Relaxed surfaces of La3O3Se (C2/m)

Miller indices refer to the conventional cell with roughly a = 13.9 Å, b = 4.0 Å, c = 11.5 Å, beta = 117.4°. A slab's termination, or an adsorbate's site, needn't be the most stable one. Unless it was free, the lattice is the bulk crystal's, which may come from another functional.

A (001) slab (12 La, 12 O and 4 Se atoms, net moment 2 μB), relaxed in r2SCAN with the first 15 atoms held:
28
Lattice="4.0243 0 0 -2.0121 7.1308 0 0 0 36.1727" pbc="T T F"
La 0 4.78 12.729
O 2.012 5.813 13.521
O 0 1.318 14.725
La 2.012 2.351 15.517
La 2.012 6.353 15.958
O 2.012 0.257 16.547
Se 0 3.282 17.718
O 2.012 6.481 18.455
La 2.012 0.482 19.012
La 2.012 4.592 19.869
O 0 5.724 20.426
Se 0 1.792 21.162
O 2.012 4.818 22.334
La 0 5.852 22.923
La 2.012 2.723 23.364
O 2.012 1.519 7.968
La 0 2.554 8.415
La 0 6.737 9.306
O 0 0.713 9.833
Se 2.012 4.144 10.309
O 0 6.904 11.728
La 0 0.775 12.346
O 0 3.743 24.19
O 0 6.478 25.205
La 0 0.328 26.048
La 0 4.485 26.572
Se 2.012 2.285 26.953
O 2.012 5.533 27.109

A (001) slab (12 La, 12 O and 4 Se atoms, net moment 3.3 μB), relaxed in r2SCAN with the first 15 atoms held:
28
Lattice="4.0243 0 0 -2.0121 7.1308 0 0 0 36.1727" pbc="T T F"
La 0 4.78 12.729
O 2.012 5.813 13.521
O 0 1.318 14.725
La 2.012 2.351 15.517
La 2.012 6.353 15.958
O 2.012 0.257 16.547
Se 0 3.282 17.718
O 2.012 6.481 18.455
La 2.012 0.482 19.012
La 2.012 4.592 19.869
O 0 5.724 20.426
Se 0 1.792 21.162
O 2.012 4.818 22.334
La 0 5.852 22.923
La 2.012 2.723 23.364
O 2.012 1.61 7.972
La 0 2.634 8.413
La 0 6.822 9.316
O 0 0.816 9.846
Se 2.012 4.324 10.215
O 0 6.918 11.726
La 0 0.776 12.366
O 0 3.743 24.191
O 0 6.479 25.206
La 0 0.329 26.048
La 0 4.485 26.571
Se 2.012 2.283 26.961
O 2.012 5.533 27.108

A (100) slab (12 La, 12 O and 4 Se atoms), relaxed in r2SCAN:
28
Lattice="4.0243 0 0 0 11.7832 0 0 0 26.9786" pbc="T T F"
O 0 1.971 8.032
La 2.012 1.076 8.698
La 2.012 7.877 8.745
La 0 4.277 8.834
Se 0 10.246 8.932
O 0 6.77 9.303
O 2.012 3.313 9.559
O 2.012 7.924 11.041
O 0 4.552 11.27
Se 0 0.978 11.678
La 0 6.973 11.748
La 2.012 3.372 11.862
La 2.012 10.251 11.927
O 0 9.258 12.724
O 2.012 10.738 14.255
La 0 4.84 15.116
La 0 9.744 15.052
La 2.012 1.239 15.23
Se 2.012 7.234 15.3
O 2.012 3.661 15.708
O 0 0.288 15.938
O 0 4.899 17.42
O 2.012 1.442 17.675
Se 2.012 9.75 18.046
La 2.012 3.935 18.145
La 0 0.335 18.234
La 0 7.136 18.28
O 2.012 6.241 18.947
